Relaxed structures: P63/mmc MoTe2(0001) on F-43m InP(100)

10 cells of MoTe2(0001) on 6 of InP(100), with [1-100] along [001]; the film is strained by −0.4% and −4.2% in the plane and +1.9% along its normal. The learned potential PET-MAD placed the film on the substrate, for up to three pairs of terminations. DFT then relaxed up to 6 Å on each side of the interface, with the rest of the substrate held and the rest of the film rigid, and the same atoms of each slab alone.

The strained slab of P63/mmc MoTe2(0001) alone (40 Mo and 80 Te atoms), relaxed in r2SCAN+rVV10:
120
Lattice="4.162 4.162 0 -12.4861 12.4861 0 0 0 38.4" pbc="T T F"
Te -0.178 4.32 6.583
Te 3.151 5.151 6.583
Te -2.676 6.816 6.584
Te 0.655 7.649 6.584
Te -5.173 9.312 6.584
Te -1.844 10.145 6.584
Te -7.67 11.81 6.584
Te -4.341 12.643 6.584
Te -10.167 14.308 6.583
Te -6.838 15.14 6.583
Mo 0.384 2.389 8.401
Mo -2.112 4.886 8.403
Mo 1.217 5.718 8.402
Mo -4.61 7.383 8.403
Mo -1.281 8.216 8.402
Mo -7.107 9.881 8.402
Mo -3.778 10.713 8.403
Mo -9.605 12.378 8.402
Mo -6.275 13.21 8.402
Mo -8.772 15.707 8.401
Te -0.181 4.318 10.226
Te 3.149 5.15 10.226
Te -2.678 6.815 10.227
Te 0.651 7.647 10.226
Te -5.176 9.312 10.226
Te -1.846 10.145 10.227
Te -7.673 11.81 10.226
Te -4.344 12.643 10.226
Te -10.17 14.307 10.226
Te -6.841 15.139 10.226
Te 0.402 2.412 13.749
Te -2.095 4.909 13.749
Te 1.234 5.741 13.749
Te -4.593 7.406 13.749
Te -1.263 8.239 13.749
Te -7.09 9.903 13.749
Te -3.76 10.736 13.749
Te -9.587 12.401 13.749
Te -6.257 13.233 13.749
Te -8.755 15.73 13.749
Mo -0.996 1.013 15.574
Mo -3.493 3.51 15.574
Mo -0.163 4.342 15.574
Mo -5.99 6.007 15.574
Mo -2.661 6.839 15.574
Mo -8.487 8.504 15.574
Mo -5.158 9.337 15.574
Mo -10.985 11.002 15.574
Mo -7.655 11.834 15.574
Mo -10.152 14.331 15.574
Te 0.401 2.412 17.401
Te -2.096 4.909 17.401
Te 1.234 5.741 17.401
Te -4.593 7.406 17.401
Te -1.264 8.238 17.401
Te -7.09 9.903 17.401
Te -3.761 10.736 17.401
Te -9.588 12.4 17.401
Te -6.258 13.233 17.401
Te -8.755 15.73 17.401
Te -0.997 1.006 21.006
Te -3.494 3.503 21.006
Te -0.165 4.335 21.006
Te -5.992 6 21.006
Te -2.662 6.832 21.006
Te -8.489 8.497 21.006
Te -5.159 9.33 21.006
Te -10.986 10.994 21.006
Te -7.657 11.827 21.006
Te -10.154 14.324 21.006
Mo 0.401 2.406 22.83
Mo -2.096 4.903 22.83
Mo 1.233 5.735 22.83
Mo -4.594 7.4 22.83
Mo -1.264 8.232 22.83
Mo -7.091 9.897 22.83
Mo -3.761 10.73 22.83
Mo -9.588 12.395 22.83
Mo -6.259 13.227 22.83
Mo -8.756 15.724 22.83
Te -0.995 1.006 24.655
Te -3.492 3.503 24.655
Te -0.163 4.335 24.655
Te -5.989 6 24.655
Te -2.66 6.833 24.655
Te -8.487 8.497 24.655
Te -5.157 9.33 24.655
Te -10.984 10.995 24.655
Te -7.654 11.827 24.655
Te -10.152 14.324 24.655
Te 0.42 2.422 28.173
Te -2.078 4.92 28.173
Te 1.252 5.752 28.173
Te -4.575 7.417 28.173
Te -1.245 8.249 28.173
Te -7.072 9.914 28.173
Te -3.742 10.747 28.173
Te -9.569 12.411 28.173
Te -6.239 13.244 28.173
Te -8.737 15.741 28.173
Mo -0.98 1.024 29.997
Mo -3.477 3.521 29.997
Mo -0.147 4.353 29.997
Mo -5.974 6.018 29.997
Mo -2.644 6.851 29.997
Mo -8.471 8.515 29.997
Mo -5.142 9.348 29.997
Mo -10.968 11.013 29.997
Mo -7.639 11.845 29.997
Mo -10.136 14.342 29.997
Te 0.42 2.422 31.817
Te -2.077 4.919 31.817
Te 1.252 5.751 31.817
Te -4.575 7.416 31.817
Te -1.245 8.248 31.817
Te -7.072 9.913 31.817
Te -3.742 10.746 31.817
Te -9.569 12.411 31.817
Te -6.239 13.243 31.817
Te -8.737 15.74 31.817

The interface (48 In, 40 Mo, 48 P and 80 Te atoms), relaxed in r2SCAN+rVV10:
216
Lattice="4.162 4.162 0 -12.4861 12.4861 0 0 0 64" pbc="T T F"
P 0.004 6.188 6.507
P -4.158 10.35 6.507
P -8.32 14.512 6.507
In -1.606 6.25 8.33
In 1.602 6.253 8.34
In -5.768 10.412 8.33
In -2.56 10.415 8.34
In -9.93 14.574 8.33
In -6.722 14.577 8.34
P -2.086 4.17 9.741
P 2.081 4.167 9.738
P -6.248 8.332 9.741
P -2.081 8.329 9.738
P -10.41 12.494 9.741
P -6.243 12.491 9.738
In -0.003 0.025 11.237
In -0.002 4.137 11.232
In -4.165 4.187 11.237
In -8.328 8.349 11.237
In -4.164 8.3 11.232
In -8.326 12.461 11.232
P 0 2.081 12.701
P -4.162 6.243 12.701
P 0 6.243 12.701
P -8.324 10.405 12.701
P -4.162 10.405 12.701
P -8.324 14.567 12.701
In -2.081 2.081 14.172
In 2.081 2.081 14.172
In -6.243 6.243 14.172
In -2.081 6.243 14.172
In -10.405 10.405 14.172
In -6.243 10.405 14.172
P -2.081 4.162 15.644
P 2.081 4.162 15.644
P -6.243 8.324 15.644
P -2.081 8.324 15.644
P -10.405 12.486 15.644
P -6.243 12.486 15.644
In 0 0 17.115
In -4.162 4.162 17.115
In 0 4.162 17.115
In -8.324 8.324 17.115
In -4.162 8.324 17.115
In -8.324 12.486 17.115
P 0 2.081 18.587
P -4.162 6.243 18.587
P 0 6.243 18.587
P -8.324 10.405 18.587
P -4.162 10.405 18.587
P -8.324 14.567 18.587
In -2.081 2.081 20.058
In 2.081 2.081 20.058
In -6.243 6.243 20.058
In -2.081 6.243 20.058
In -10.405 10.405 20.058
In -6.243 10.405 20.058
P -2.081 4.162 21.53
P 2.081 4.162 21.53
P -6.243 8.324 21.53
P -2.081 8.324 21.53
P -10.405 12.486 21.53
P -6.243 12.486 21.53
In 0 0 23.001
In -4.162 4.162 23.001
In 0 4.162 23.001
In -8.324 8.324 23.001
In -4.162 8.324 23.001
In -8.324 12.486 23.001
P 0 2.081 24.473
P -4.162 6.243 24.473
P 0 6.243 24.473
P -8.324 10.405 24.473
P -4.162 10.405 24.473
P -8.324 14.567 24.473
In -2.066 2.17 25.881
In -6.218 6.228 25.984
In -2.11 6.261 25.95
In -6.248 10.327 25.968
In -6.258 14.507 25.951
In -10.383 14.568 25.967
P 2.027 4.252 27.313
P -2.049 4.192 27.384
P -6.316 8.274 27.535
P -2.047 8.311 27.453
P -10.515 12.44 27.466
P -6.191 12.423 27.471
In -8.365 11.888 28.611
In -0.189 0.759 28.705
In -0.014 4.806 28.861
In 0.065 7.761 28.869
In -4.145 8.438 28.927
In -4.214 11.58 29.032
P 0.816 2.607 30.014
P -3.425 5.917 30.032
P -7.713 9.904 30.04
Te -1.153 3.041 32.232
Te -11.173 13.033 32.23
Te -7.825 13.838 32.192
Te 2.172 3.919 32.309
Te -6.11 8 32.299
Te -2.787 8.866 32.342
Te -8.611 10.478 32.34
Te -5.282 11.332 32.313
Te -0.332 6.389 32.36
Te -3.649 5.569 32.469
Mo -9.722 14.393 34.042
Mo -0.558 1.172 34.104
Mo 0.196 4.416 34.122
Mo -8.029 8.559 34.123
Mo -4.745 9.411 34.144
Mo -10.616 11.07 34.063
Mo -7.22 11.957 34.081
Mo -3.046 3.565 34.19
Mo -5.631 6.138 34.196
Mo -2.219 6.987 34.204
Te 2.194 3.851 35.878
Te -8.656 10.538 35.878
Te -5.326 11.369 35.941
Te -11.124 13.015 35.891
Te -7.82 13.862 35.914
Te -1.125 3.017 35.998
Te -3.65 5.53 35.972
Te -0.297 6.34 36.005
Te -6.153 8.059 36.01
Te -2.834 8.884 36.027
Te -0.526 1.081 39.492
Te -3.023 3.578 39.492
Te 0.307 4.411 39.492
Te -5.52 6.075 39.492
Te -2.19 6.908 39.492
Te -8.017 8.573 39.492
Te -4.688 9.405 39.492
Te -10.515 11.07 39.492
Te -7.185 11.902 39.492
Te -9.682 14.4 39.492
Mo -1.091 3.011 41.317
Mo 2.239 3.844 41.317
Mo -3.588 5.509 41.317
Mo -0.259 6.341 41.317
Mo -6.085 8.006 41.317
Mo -2.756 8.838 41.317
Mo -8.583 10.503 41.317
Mo -5.253 11.335 41.317
Mo -11.08 13 41.317
Mo -7.75 13.833 41.317
Te -0.526 1.081 43.144
Te -3.024 3.578 43.144
Te 0.306 4.41 43.144
Te -5.521 6.075 43.144
Te -2.191 6.908 43.144
Te -8.018 8.572 43.144
Te -4.689 9.405 43.144
Te -10.515 11.07 43.144
Te -7.186 11.902 43.144
Te -9.683 14.399 43.144
Te -1.093 3.004 46.749
Te 2.237 3.837 46.749
Te -3.59 5.502 46.749
Te -0.26 6.334 46.749
Te -6.087 7.999 46.749
Te -2.757 8.831 46.749
Te -8.584 10.496 46.749
Te -5.255 11.329 46.749
Te -11.081 12.993 46.749
Te -7.752 13.826 46.749
Mo -0.527 1.075 48.573
Mo -3.024 3.572 48.573
Mo 0.305 4.404 48.573
Mo -5.521 6.069 48.573
Mo -2.192 6.902 48.573
Mo -8.019 8.566 48.573
Mo -4.689 9.399 48.573
Mo -10.516 11.064 48.573
Mo -7.186 11.896 48.573
Mo -9.683 14.393 48.573
Te -1.09 3.005 50.398
Te 2.239 3.837 50.398
Te -3.588 5.502 50.398
Te -0.258 6.334 50.398
Te -6.085 7.999 50.398
Te -2.755 8.831 50.398
Te -8.582 10.496 50.398
Te -5.252 11.329 50.398
Te -11.079 12.993 50.398
Te -7.75 13.826 50.398
Te -0.508 1.092 53.916
Te -3.005 3.589 53.916
Te 0.324 4.421 53.916
Te -5.502 6.086 53.916
Te -2.173 6.919 53.916
Te -8 8.583 53.916
Te -4.67 9.416 53.916
Te -10.497 11.081 53.916
Te -7.167 11.913 53.916
Te -9.665 14.41 53.916
Mo -1.075 3.023 55.741
Mo 2.255 3.855 55.741
Mo -3.572 5.52 55.741
Mo -0.242 6.352 55.741
Mo -6.069 8.017 55.741
Mo -2.74 8.849 55.741
Mo -8.566 10.514 55.741
Mo -5.237 11.347 55.741
Mo -11.064 13.011 55.741
Mo -7.734 13.844 55.741
Te -0.508 1.091 57.56
Te -3.005 3.588 57.56
Te 0.324 4.421 57.56
Te -5.502 6.085 57.56
Te -2.173 6.918 57.56
Te -8 8.583 57.56
Te -4.67 9.415 57.56
Te -10.497 11.08 57.56
Te -7.167 11.912 57.56
Te -9.664 14.409 57.56
